Relaxed structures from a DFT study of an N dangling bond (backed by two Si and one Ga) near the interface of Si3N4 on the polar faces of GaN

They can include metastable forms and reference structures, such as a clean host or a free molecule. Learned potentials proposed many of the starting structures, and made any amorphous part.

A reaction's end (Ga75H23N146Si50), relaxed in HSE06:
294
Lattice="11.4786 0 0 -0.4415 11.4701 0 -0.2932 -0.2245 23.9293" pbc="T T T"
H 7.24 10.319 0.021
N 10.151 1.249 0.444
N 0.02 6.647 0.536
N 9.173 4.422 0.68
N 6.984 1.983 0.815
N 3.829 2.732 0.833
N 0.753 3.584 0.831
N 6.122 4.999 0.757
N 2.156 8.876 0.835
N 10.529 9.654 0.788
N 4.294 11.106 0.774
N 1.677 0.451 0.859
N 3.046 5.795 0.881
N 8.296 7.376 0.926
N 5.256 8.097 0.897
N 7.409 10.421 1.009
Ga 8.73 2.518 1.25
Ga 10.126 7.858 1.348
Ga 9.222 10.99 1.318
Ga 6.519 0.288 1.446
Ga 0.394 1.7 1.358
Ga 5.681 3.192 1.405
Ga 10.942 4.893 1.41
Ga 4.744 6.279 1.413
Ga 1.77 7.048 1.364
Ga 0.831 10.201 1.392
Ga 3.367 0.921 1.451
Ga 2.573 4.101 1.462
Ga 7.836 5.58 1.452
Ga 3.907 9.357 1.492
Ga 6.99 8.633 1.559
N 0.346 1.762 3.337
N 8.789 2.525 3.268
N 10.959 4.852 3.333
N 10.098 7.865 3.31
N 9.212 10.957 3.298
N 6.523 0.214 3.4
N 3.467 0.968 3.403
N 5.643 3.281 3.366
N 2.56 4.019 3.406
N 7.867 5.568 3.374
N 4.807 6.336 3.384
N 1.682 7.109 3.351
N 3.901 9.384 3.411
N 0.806 10.143 3.365
N 6.994 8.631 3.462
Ga 1.674 0.472 3.983
Ga 10.083 1.257 3.99
Ga 7.003 2.016 3.951
Ga 3.892 2.754 4.027
Ga 0.793 3.53 3.996
Ga 9.203 4.288 3.977
Ga 6.094 5.049 4.017
Ga 3.015 5.825 3.977
Ga -0.061 6.62 4.014
Ga 8.343 7.353 4.013
Ga 2.113 8.881 4.021
Ga 10.522 9.665 3.974
Ga 7.447 10.446 4.003
Ga 5.221 8.102 4.054
Ga 4.335 11.177 4.055
N 6.998 2.008 5.924
N 9.208 4.296 5.929
N 3.013 5.824 5.945
N 10.522 9.666 5.934
N 1.68 0.478 5.96
N 10.085 1.244 5.954
N 3.893 2.763 5.979
N 0.801 3.53 5.953
N 6.108 5.052 5.959
N -0.074 6.601 5.961
N 8.336 7.364 5.954
N 5.219 8.115 5.988
N 2.122 8.895 5.969
N 7.446 10.433 5.954
N 4.334 11.18 6
Ga 6.554 0.23 6.592
Ga 3.437 0.986 6.621
Ga 0.372 1.752 6.621
Ga 8.753 2.514 6.578
Ga 5.666 3.264 6.588
Ga 2.568 4.044 6.599
Ga 10.972 4.808 6.59
Ga 7.877 5.573 6.56
Ga 4.776 6.319 6.595
Ga 1.704 7.105 6.591
Ga 10.096 7.897 6.599
Ga 6.997 8.643 6.571
Ga 3.887 9.389 6.607
Ga 0.801 10.172 6.618
Ga 9.209 10.93 6.602
N 8.747 2.52 8.529
N 5.659 3.258 8.541
N 10.986 4.81 8.543
N 7.874 5.586 8.496
N 4.781 6.309 8.542
N 1.709 7.111 8.533
N 10.103 7.925 8.549
N 6.99 8.646 8.514
N 3.886 9.375 8.547
N 6.545 0.215 8.554
N 3.44 0.989 8.583
N 0.382 1.747 8.597
N 2.568 4.041 8.561
N 0.811 10.171 8.593
N 9.21 10.926 8.559
Ga 9.197 4.321 9.125
Ga -0.061 6.621 9.138
Ga 8.328 7.375 9.118
Ga 5.23 8.102 9.137
Ga 10.072 1.247 9.179
Ga 6.985 2 9.187
Ga 3.892 2.778 9.214
Ga 0.824 3.533 9.245
Ga 6.123 5.039 9.153
Ga 3.007 5.825 9.195
Ga 2.128 8.88 9.22
Ga 7.442 10.415 9.178
Ga 4.319 11.158 9.161
Ga 1.698 0.463 9.284
Ga 10.539 9.7 9.282
N 9.191 4.36 11.048
N 8.341 7.398 11.033
N 10.041 1.26 11.109
N 6.138 5.008 11.1
N 3.001 5.834 11.14
N -0.066 6.655 11.058
N 5.244 8.069 11.073
N 7.435 10.406 11.142
N 4.285 11.104 11.1
N 6.981 1.979 11.154
N 3.892 2.789 11.182
N 0.819 3.543 11.249
N 2.142 8.856 11.179
N 1.724 0.451 11.284
N 10.551 9.765 11.316
Ga 6.489 0.163 11.708
Ga 8.764 2.584 11.692
Ga 10.95 4.888 11.654
Ga 7.866 5.645 11.712
Ga 4.798 6.275 11.704
Ga 10.085 7.918 11.733
Ga 6.996 8.607 11.704
Ga 3.519 0.986 11.798
Ga 0.32 1.724 11.847
Ga 5.673 3.249 11.791
Ga 1.666 7.077 11.817
Ga 3.93 9.296 11.75
Ga 2.594 4.097 11.923
Ga 9.121 11.024 11.867
Ga 0.922 10.12 12.012
H 4.085 1.16 13.439
H 0.01 1.473 13.37
H 2.356 2.248 13.434
N 6.116 -0.065 13.526
N 8.936 2.972 13.542
N 10.787 5.218 13.586
N 8.079 5.794 13.625
N 5.023 6.124 13.595
N 9.986 7.836 13.629
N 6.979 8.298 13.593
H 1.937 1.68 13.684
N 1.385 7.157 13.738
N 4.047 8.695 13.74
N 5.574 3.172 13.85
N 2.943 4.35 13.805
N 9.02 0.012 13.931
H -0.028 4.554 14.009
N 1.558 9.839 13.964
H 6.538 3.403 14.107
Si 9.144 4.59 14.074
Si 8.391 7.432 14.149
H 4.26 9.63 14.117
Si 5.49 7.629 14.191
Si -0.232 6.854 14.265
Si 4.555 4.674 14.352
Si 5.509 1.292 14.481
H 0.411 2.674 14.461
Si 2.375 8.356 14.482
H 9.32 10.996 14.478
Si 6.952 11.186 14.617
Si 8.803 1.732 14.7
N 7.21 1.381 15.228
N 0.539 3.413 15.152
Si 2.164 3.935 15.266
Si 0.873 10.597 15.266
N 1.494 0.803 15.527
N 9.192 4.342 15.74
N 10.651 10.647 15.687
N 3.344 2.742 15.826
N 4.626 0.446 15.884
N 10.073 1.85 15.905
N 5.682 7.661 15.903
N 8.456 7.867 15.857
N 6.584 10.186 15.931
N -0.403 6.799 16.014
N 4.688 4.837 16.085
Si 10.595 3.471 16.168
N 2.795 8.055 16.169
Si -0.134 0.809 16.283
Si 3.007 1.18 16.283
H 9.031 5.128 16.353
N 1.934 5.265 16.407
Si 7.026 8.6 16.439
Si 9.792 7.594 16.899
Si 4.367 7.939 16.899
N 1.271 10.031 16.901
Si 5.256 10.876 16.906
H 6.368 2.025 17.027
Si 4.515 3.338 16.962
Si 3.435 5.399 17.203
Si 0.476 5.761 17.154
Si -0.379 10.207 17.308
N 4.236 9.585 17.526
N 11.051 4.223 17.61
Si 2.502 9.173 17.598
N 5.661 2.341 17.695
H 6.798 6.064 17.843
N 2.578 1.363 17.926
N 10.288 8.922 17.943
N -0.164 0.326 18.005
N 9.388 6.443 18.09
N 4.052 6.706 18.097
N 6.832 0.128 18.168
N 3.489 4.002 18.191
N 7.074 8.776 18.153
H 2.027 0.625 18.336
N 0.589 6.757 18.586
H 8.726 2.155 18.679
Si 7.917 6.005 18.797
Si 2.663 2.737 18.936
Si 7.353 10.371 18.873
Si 10.049 3.901 19.049
Si 5.889 1.285 19.138
N 9.636 2.22 19.123
N 8.344 4.44 19.337
N 2.099 8.855 19.332
Si 10.349 0.696 19.422
Si 10.555 6.525 19.375
N 8.962 10.683 19.501
Si 10.093 9.308 19.641
Si 6.49 8.135 19.716
Si 4.265 6.289 19.819
N 4.967 -0.056 19.949
Si 1.591 7.275 19.933
N 1.289 3.041 19.962
N 3.8 2.304 20.122
N 10.919 4.988 20.074
N 5.414 4.915 20.173
N 7.485 6.87 20.248
N 6.383 2.493 20.347
N 2.552 5.87 20.264
N 9.883 7.784 20.32
N 4.883 7.936 20.267
N 6.626 9.765 20.313
Si 7.098 4.057 20.431
N 2.128 0.329 20.502
Si 1.114 4.668 20.608
N -0.038 9.901 20.586
Si 1.708 10.073 20.573
Si 3.762 0.741 20.797
Si 4.884 3.375 20.75
Si 4.772 9.753 20.796
Si 1.121 1.613 21.049
N 10.98 0.947 21.137
H -0.393 10.715 21.1
N 0.685 7.372 21.545
Si 8.678 7.382 21.468
H 0.141 8.232 21.495
N 3.13 9.9 21.665
Si 7.251 10.103 21.91
N 8.361 0.289 22.153
N 7.353 4.309 22.169
N 0.762 4.841 22.317
N 8.186 8.752 22.32
N 4.509 3.642 22.41
N 9.532 6.037 22.359
N 5.52 10.16 22.397
H 7.559 0.831 22.491
N 4.062 0.949 22.472
Si 9.798 1.269 22.504
N 1.665 2.315 22.534
N 10.111 3.043 22.523
H 5.48 6.128 22.558
Si -0.18 6.246 22.639
Si 8.959 4.406 22.834
Si 5.777 4.731 22.934
Si 3.417 2.417 23.04
Si 0.369 3.364 23.038
Si 4.043 10.84 22.952
H 1.919 8.654 23.745
H 10.168 9.415 23.699
H 7.953 7.311 23.846
H 5.002 7.927 23.809

A reaction's end (Ga75H23N146Si50), relaxed in HSE06:
294
Lattice="11.4786 0 0 -0.4415 11.4701 0 -0.2932 -0.2245 23.9293" pbc="T T T"
H 7.23 10.313 0.021
N 10.143 1.246 0.444
N 0.011 6.644 0.536
N 9.165 4.419 0.68
N 6.976 1.98 0.814
N 3.82 2.729 0.833
N 0.744 3.581 0.83
N 6.113 4.995 0.757
N 2.148 8.873 0.835
N 10.52 9.651 0.788
N 4.285 11.103 0.773
N 1.668 0.448 0.859
N 3.037 5.792 0.882
N 8.288 7.372 0.926
N 5.247 8.094 0.898
N 7.4 10.417 1.009
Ga 8.722 2.514 1.25
Ga 10.117 7.855 1.348
Ga 9.213 10.988 1.317
Ga 6.511 0.285 1.446
Ga 0.386 1.697 1.359
Ga 5.672 3.189 1.405
Ga 10.933 4.89 1.41
Ga 4.735 6.276 1.413
Ga 1.762 7.045 1.364
Ga 0.823 10.198 1.392
Ga 3.359 0.917 1.451
Ga 2.564 4.097 1.462
Ga 7.828 5.576 1.452
Ga 3.899 9.354 1.492
Ga 6.982 8.629 1.559
N 0.338 1.759 3.337
N 8.781 2.521 3.268
N 10.95 4.849 3.333
N 10.089 7.862 3.31
N 9.203 10.954 3.297
N 6.515 0.211 3.4
N 3.459 0.965 3.403
N 5.635 3.278 3.367
N 2.552 4.016 3.406
N 7.858 5.565 3.374
N 4.799 6.332 3.384
N 1.673 7.106 3.351
N 3.892 9.381 3.412
N 0.797 10.14 3.365
N 6.986 8.628 3.462
Ga 1.665 0.469 3.983
Ga 10.075 1.254 3.99
Ga 6.994 2.013 3.951
Ga 3.883 2.751 4.027
Ga 0.785 3.526 3.996
Ga 9.194 4.285 3.977
Ga 6.086 5.046 4.017
Ga 3.006 5.822 3.977
Ga -0.07 6.617 4.014
Ga 8.335 7.35 4.013
Ga 2.104 8.878 4.021
Ga 10.514 9.662 3.975
Ga 7.439 10.443 4.004
Ga 5.212 8.099 4.055
Ga 4.326 11.174 4.055
N 6.989 2.005 5.924
N 9.199 4.293 5.929
N 3.005 5.822 5.945
N 10.514 9.663 5.934
N 1.672 0.475 5.96
N 10.077 1.241 5.954
N 3.884 2.76 5.979
N 0.792 3.528 5.953
N 6.099 5.049 5.959
N -0.083 6.598 5.961
N 8.328 7.361 5.954
N 5.21 8.112 5.988
N 2.113 8.892 5.969
N 7.438 10.43 5.955
N 4.325 11.177 6
Ga 6.545 0.227 6.592
Ga 3.429 0.984 6.622
Ga 0.364 1.749 6.622
Ga 8.744 2.511 6.578
Ga 5.657 3.26 6.588
Ga 2.559 4.041 6.599
Ga 10.963 4.805 6.59
Ga 7.869 5.57 6.56
Ga 4.767 6.316 6.595
Ga 1.695 7.102 6.591
Ga 10.087 7.894 6.599
Ga 6.988 8.641 6.571
Ga 3.878 9.386 6.608
Ga 0.793 10.169 6.619
Ga 9.2 10.927 6.603
N 8.739 2.517 8.529
N 5.65 3.255 8.542
N 10.977 4.807 8.543
N 7.866 5.584 8.497
N 4.773 6.307 8.542
N 1.7 7.108 8.534
N 10.095 7.922 8.549
N 6.982 8.643 8.514
N 3.877 9.373 8.547
N 6.536 0.212 8.554
N 3.431 0.986 8.583
N 0.373 1.745 8.598
N 2.559 4.038 8.562
N 0.802 10.168 8.593
N 9.201 10.924 8.56
Ga 9.188 4.318 9.125
Ga -0.07 6.619 9.138
Ga 8.32 7.372 9.118
Ga 5.221 8.099 9.137
Ga 10.063 1.244 9.179
Ga 6.976 1.997 9.187
Ga 3.883 2.775 9.214
Ga 0.815 3.53 9.246
Ga 6.114 5.037 9.153
Ga 2.998 5.822 9.195
Ga 2.119 8.878 9.221
Ga 7.433 10.412 9.179
Ga 4.31 11.155 9.161
Ga 1.69 0.46 9.285
Ga 10.53 9.697 9.282
N 9.182 4.357 11.048
N 8.332 7.395 11.033
N 10.032 1.257 11.109
N 6.129 5.005 11.1
N 2.992 5.831 11.141
N -0.075 6.652 11.058
N 5.235 8.066 11.073
N 7.426 10.404 11.142
N 4.276 11.101 11.101
N 6.973 1.976 11.154
N 3.883 2.786 11.183
N 0.81 3.541 11.249
N 2.133 8.854 11.179
N 1.715 0.449 11.285
N 10.542 9.763 11.317
Ga 6.48 0.16 11.708
Ga 8.755 2.581 11.693
Ga 10.941 4.886 11.654
Ga 7.858 5.642 11.712
Ga 4.789 6.272 11.704
Ga 10.076 7.916 11.733
Ga 6.988 8.604 11.704
Ga 3.51 0.983 11.8
Ga 0.311 1.722 11.847
Ga 5.664 3.246 11.79
Ga 1.657 7.075 11.817
Ga 3.921 9.293 11.75
Ga 2.586 4.094 11.923
Ga 9.112 11.021 11.867
Ga 0.914 10.118 12.012
H 4.073 1.154 13.438
H 0 1.468 13.37
H 2.343 2.249 13.44
N 6.108 -0.068 13.527
N 8.927 2.969 13.543
N 10.778 5.216 13.585
N 8.071 5.791 13.625
N 5.015 6.121 13.595
N 9.977 7.833 13.63
N 6.97 8.295 13.593
H 1.924 1.68 13.687
N 1.376 7.155 13.738
N 4.039 8.692 13.741
N 5.565 3.169 13.85
N 2.935 4.348 13.805
N 9.011 0.009 13.931
H -0.036 4.552 14.008
N 1.55 9.837 13.964
H 6.529 3.399 14.106
Si 9.135 4.587 14.074
Si 8.383 7.429 14.149
H 4.252 9.627 14.117
Si 5.481 7.627 14.191
Si -0.24 6.851 14.265
Si 4.547 4.671 14.351
Si 5.501 1.289 14.482
H 0.403 2.673 14.457
Si 2.367 8.354 14.482
H 9.312 10.993 14.478
Si 6.944 11.183 14.617
Si 8.795 1.729 14.7
N 7.202 1.377 15.228
N 0.531 3.41 15.15
Si 2.156 3.931 15.265
Si 0.865 10.594 15.267
N 1.486 0.8 15.527
N 9.184 4.34 15.739
N 10.643 10.644 15.687
N 3.336 2.738 15.825
N 4.617 0.443 15.884
N 10.065 1.847 15.905
N 5.674 7.658 15.903
N 8.448 7.864 15.857
N 6.575 10.183 15.931
N -0.411 6.796 16.014
N 4.68 4.833 16.084
Si 10.588 3.468 16.167
N 2.786 8.052 16.169
Si -0.143 0.806 16.283
Si 2.999 1.177 16.283
H 9.026 5.126 16.353
N 1.926 5.262 16.407
Si 7.018 8.597 16.438
Si 9.784 7.59 16.898
Si 4.358 7.936 16.899
N 1.263 10.028 16.901
Si 5.248 10.872 16.906
H 6.36 2.022 17.027
Si 4.506 3.335 16.961
Si 3.426 5.396 17.202
Si 0.468 5.757 17.154
Si -0.388 10.204 17.308
N 4.228 9.581 17.527
N 11.044 4.22 17.609
Si 2.494 9.17 17.598
N 5.652 2.338 17.695
H 6.789 6.061 17.842
N 2.569 1.359 17.926
N 10.279 8.919 17.943
N -0.172 0.322 18.005
N 9.38 6.439 18.09
N 4.043 6.703 18.097
N 6.824 0.125 18.168
N 3.481 3.999 18.19
N 7.065 8.773 18.153
H 2.017 0.622 18.335
N 0.581 6.754 18.586
H 8.716 2.152 18.681
Si 7.909 6.001 18.796
Si 2.655 2.734 18.936
Si 7.345 10.368 18.873
Si 10.041 3.898 19.048
Si 5.88 1.282 19.138
N 9.628 2.217 19.123
N 8.336 4.436 19.336
N 2.091 8.852 19.332
Si 10.34 0.693 19.423
Si 10.547 6.521 19.375
N 8.954 10.68 19.501
Si 10.085 9.304 19.641
Si 6.482 8.132 19.716
Si 4.256 6.286 19.819
N 4.958 -0.059 19.949
Si 1.583 7.271 19.933
N 1.281 3.038 19.962
N 3.793 2.3 20.121
N 10.911 4.985 20.073
N 5.406 4.912 20.173
N 7.477 6.866 20.248
N 6.375 2.489 20.347
N 2.544 5.866 20.264
N 9.875 7.78 20.319
N 4.875 7.932 20.266
N 6.618 9.761 20.313
Si 7.09 4.053 20.431
N 2.12 0.326 20.502
Si 1.106 4.665 20.607
N -0.046 9.897 20.586
Si 1.7 10.07 20.572
Si 3.754 0.738 20.796
Si 4.876 3.371 20.751
Si 4.763 9.75 20.795
Si 1.113 1.61 21.049
N 10.972 0.943 21.137
H -0.401 10.712 21.1
N 0.676 7.369 21.545
Si 8.67 7.379 21.467
H 0.132 8.229 21.495
N 3.122 9.896 21.664
Si 7.243 10.1 21.91
N 8.353 0.285 22.153
N 7.345 4.306 22.169
N 0.754 4.838 22.317
N 8.177 8.748 22.319
N 4.501 3.639 22.41
N 9.524 6.033 22.359
N 5.511 10.157 22.396
H 7.553 0.823 22.5
N 4.054 0.946 22.472
Si 9.79 1.266 22.503
N 1.657 2.311 22.534
N 10.103 3.04 22.523
H 5.473 6.125 22.558
Si -0.188 6.242 22.638
Si 8.95 4.403 22.833
Si 5.768 4.727 22.934
Si 3.409 2.414 23.04
Si 0.36 3.361 23.038
Si 4.035 10.837 22.951
H 1.911 8.65 23.745
H 10.158 9.412 23.699
H 7.944 7.309 23.847
H 4.995 7.924 23.809
